Relaxed structures: Fm-3m NaCl(100) on R-3m Ba3As2O8(01-12)

6 cells of NaCl(100) on 2 of Ba3As2O8(01-12), with [011] along [01-1-1]; the film is strained by −0.5% and −2.3% in the plane and +0.8% along its normal. The learned potential PET-MAD placed the film on the substrate, for up to three pairs of terminations. DFT then relaxed up to 6 Å on each side of the interface, with the rest of the substrate held and the rest of the film rigid, and the same atoms of each slab alone.

The interface (16 As, 24 Ba, 42 Cl, 42 Na and 64 O atoms), relaxed in r2SCAN+rVV10:
188
Lattice="0 7.8091 0 -11.5038 0 0 0 0 50.4" pbc="T T F"
O -5.755 6.041 6.716
O -0.003 6.041 6.716
Ba -8.63 5.348 7.235
Ba -2.878 5.348 7.235
O -5.761 1.013 7.498
O -0.009 1.013 7.498
As -5.756 7.21 7.934
As -0.004 7.21 7.934
O -10.057 3.78 8.798
O -7.2 3.78 8.799
O -4.305 3.78 8.798
O -1.448 3.78 8.799
O -10.097 6.942 8.911
O -7.161 6.939 8.915
O -4.345 6.942 8.911
O -1.409 6.939 8.915
Ba -8.626 1.481 8.956
Ba -2.874 1.481 8.956
As -5.752 3.589 9.667
As 0 3.589 9.667
O -11.502 2.083 10.442
O -5.75 2.083 10.442
Ba -8.627 5.319 10.782
Ba -2.875 5.319 10.782
O -5.754 4.791 10.885
O -0.002 4.791 10.885
O -8.628 0.257 11.331
O -2.876 0.257 11.331
Ba -5.751 7.519 11.463
Ba 0.001 7.519 11.463
O -8.627 2.972 11.822
O -2.875 2.972 11.822
As -8.628 1.452 12.543
As -2.876 1.452 12.543
O -10.016 5.877 13.248
O -7.24 5.877 13.248
O -4.264 5.877 13.248
O -1.488 5.877 13.248
Ba -5.752 3.573 13.381
Ba 0 3.573 13.381
O -10.016 1.268 13.515
O -7.24 1.268 13.515
O -4.264 1.268 13.515
O -1.488 1.268 13.515
As -8.628 5.693 14.22
As -2.876 5.693 14.22
O -8.628 4.159 14.94
O -2.876 4.159 14.94
Ba -5.752 7.438 15.234
Ba 0 7.438 15.234
O -8.628 6.899 15.424
O -2.876 6.899 15.424
O -5.752 2.364 15.847
O 0 2.364 15.847
Ba -8.628 1.825 16.037
Ba -2.876 1.825 16.037
O -5.752 5.104 16.331
O 0 5.104 16.331
As -5.752 3.571 17.051
As 0 3.571 17.051
O -10.116 0.186 17.756
O -7.14 0.186 17.756
O -4.364 0.186 17.756
O -1.388 0.186 17.756
Ba -8.628 5.691 17.89
Ba -2.876 5.691 17.89
O -10.116 3.387 18.023
O -7.14 3.387 18.023
O -4.364 3.387 18.023
O -1.388 3.387 18.023
As -5.752 0.002 18.728
As 0 0.002 18.728
O -5.75 6.281 19.416
O 0.001 6.3 19.47
Ba -8.603 1.742 19.797
Ba -2.9 1.74 19.798
O -5.751 1.179 19.947
O -0.002 1.213 19.93
O -8.692 4.492 20.371
O -2.806 4.493 20.373
Ba 0.001 3.934 20.503
Ba -5.747 3.97 20.484
O -8.778 7.211 20.893
O -2.715 7.21 20.907
As -8.663 5.677 21.6
As -2.832 5.672 21.608
O -7.257 2.36 22.186
O -4.233 2.358 22.18
Ba -0.004 7.713 22.221
Ba -5.745 0.028 22.411
O -7.186 5.536 22.4
O -4.312 5.532 22.404
O -10.073 5.426 22.516
O -1.422 5.416 22.522
O -10.009 2.156 22.566
O -1.485 2.157 22.606
As -8.485 2.075 23.353
As -3.022 2.077 23.368
O -8.152 0.544 23.96
O -3.366 0.544 23.967
Ba -5.754 3.991 23.992
Ba -11.47 3.909 24.139
O -8.415 3.321 24.483
O -3.127 3.318 24.5
Na -7.854 7.748 26.134
Na -3.685 7.745 26.136
Cl -5.773 1.879 26.527
Cl -5.773 5.78 26.513
Na -7.915 3.637 26.716
Na -3.624 3.635 26.726
Cl -9.751 5.62 26.654
Cl -1.799 5.623 26.664
Cl -9.794 1.747 26.93
Cl -1.767 1.736 26.958
Na -0.023 7.575 27.05
Na -0.035 3.704 27.387
Na -5.773 1.757 29.456
Cl -7.689 3.735 29.545
Na -5.774 5.712 29.476
Cl -3.859 3.736 29.551
Na -9.552 5.708 29.638
Na -1.994 5.711 29.637
Cl -7.681 7.634 29.564
Cl -3.869 7.633 29.576
Na -9.578 1.742 29.683
Na -1.971 1.739 29.694
Cl -0.019 7.593 29.731
Cl -0.02 3.755 29.871
Cl -9.608 1.776 32.454
Cl -5.774 1.776 32.454
Cl -1.939 1.776 32.454
Na -7.691 3.729 32.454
Na -3.856 3.729 32.454
Na -0.022 3.729 32.454
Cl -9.608 5.681 32.454
Cl -5.774 5.681 32.454
Cl -1.939 5.681 32.454
Na -7.691 7.633 32.454
Na -3.856 7.633 32.454
Na -0.022 7.633 32.454
Na -9.608 1.776 35.251
Na -5.774 1.776 35.251
Na -1.939 1.776 35.251
Cl -7.691 3.729 35.251
Cl -3.856 3.729 35.251
Cl -0.022 3.729 35.251
Na -9.608 5.681 35.251
Na -5.774 5.681 35.251
Na -1.939 5.681 35.251
Cl -7.691 7.633 35.251
Cl -3.856 7.633 35.251
Cl -0.022 7.633 35.251
Cl -9.608 1.776 38.049
Cl -5.774 1.776 38.049
Cl -1.939 1.776 38.049
Na -7.691 3.729 38.049
Na -3.856 3.729 38.049
Na -0.022 3.729 38.049
Cl -9.608 5.681 38.049
Cl -5.774 5.681 38.049
Cl -1.939 5.681 38.049
Na -7.691 7.633 38.049
Na -3.856 7.633 38.049
Na -0.022 7.633 38.049
Cl -7.687 3.728 40.832
Cl -3.852 3.728 40.832
Cl -0.018 3.728 40.832
Cl -7.687 7.633 40.832
Cl -3.852 7.633 40.832
Cl -0.018 7.633 40.832
Na -9.598 1.781 40.863
Na -5.763 1.781 40.863
Na -1.929 1.781 40.863
Na -9.598 5.685 40.863
Na -5.763 5.685 40.863
Na -1.929 5.685 40.863
Na -7.687 3.728 43.586
Na -3.853 3.728 43.586
Na -0.018 3.728 43.586
Na -7.687 7.632 43.586
Na -3.853 7.632 43.586
Na -0.018 7.632 43.586
Cl -9.605 1.774 43.697
Cl -5.77 1.774 43.697
Cl -1.936 1.774 43.697
Cl -9.605 5.679 43.697
Cl -5.77 5.679 43.697
Cl -1.936 5.679 43.697

The strained slab of Fm-3m NaCl(100) alone (42 Cl and 42 Na atoms), relaxed in r2SCAN+rVV10:
84
Lattice="0 7.8091 0 -11.5038 0 0 0 0 30.24" pbc="T T F"
Cl -9.6 1.783 6.679
Cl -5.764 1.785 6.678
Cl -1.931 1.782 6.678
Cl -9.6 5.688 6.679
Cl -5.766 5.688 6.682
Cl -1.931 5.687 6.68
Na -7.684 3.735 6.792
Na -3.846 3.736 6.795
Na -0.016 3.734 6.792
Na -7.684 7.642 6.793
Na -3.848 7.639 6.791
Na -0.013 7.64 6.792
Na -9.602 1.785 9.501
Na -5.767 1.783 9.499
Na -1.934 1.782 9.498
Cl -7.685 3.735 9.539
Cl -3.85 3.736 9.539
Cl -0.017 3.735 9.535
Na -9.604 5.687 9.5
Na -5.768 5.688 9.501
Na -1.93 5.69 9.502
Cl -7.684 7.641 9.537
Cl -3.85 7.64 9.536
Cl -0.014 7.641 9.536
Cl -9.606 1.785 12.319
Cl -5.771 1.785 12.319
Cl -1.937 1.785 12.319
Na -7.689 3.738 12.319
Na -3.854 3.738 12.319
Na -0.02 3.738 12.319
Cl -9.606 5.69 12.319
Cl -5.771 5.69 12.319
Cl -1.937 5.69 12.319
Na -7.689 7.642 12.319
Na -3.854 7.642 12.319
Na -0.02 7.642 12.319
Na -9.606 1.785 15.117
Na -5.771 1.785 15.117
Na -1.937 1.785 15.117
Cl -7.689 3.738 15.117
Cl -3.854 3.738 15.117
Cl -0.02 3.738 15.117
Na -9.606 5.69 15.117
Na -5.771 5.69 15.117
Na -1.937 5.69 15.117
Cl -7.689 7.642 15.117
Cl -3.854 7.642 15.117
Cl -0.02 7.642 15.117
Cl -9.606 1.785 17.915
Cl -5.771 1.785 17.915
Cl -1.937 1.785 17.915
Na -7.689 3.738 17.915
Na -3.854 3.738 17.915
Na -0.02 3.738 17.915
Cl -9.606 5.69 17.915
Cl -5.771 5.69 17.915
Cl -1.937 5.69 17.915
Na -7.689 7.642 17.915
Na -3.854 7.642 17.915
Na -0.02 7.642 17.915
Na -9.596 1.79 20.729
Na -5.761 1.79 20.729
Na -1.926 1.79 20.729
Cl -7.685 3.738 20.698
Cl -3.85 3.738 20.698
Cl -0.015 3.738 20.698
Na -9.596 5.694 20.729
Na -5.761 5.694 20.729
Na -1.926 5.694 20.729
Cl -7.685 7.642 20.698
Cl -3.85 7.642 20.698
Cl -0.015 7.642 20.698
Na -7.685 3.737 23.451
Na -3.851 3.737 23.451
Na -0.016 3.737 23.451
Na -7.685 7.641 23.451
Na -3.851 7.641 23.451
Na -0.016 7.641 23.451
Cl -9.603 1.783 23.563
Cl -5.768 1.783 23.563
Cl -1.934 1.783 23.563
Cl -9.603 5.688 23.563
Cl -5.768 5.688 23.563
Cl -1.934 5.688 23.563
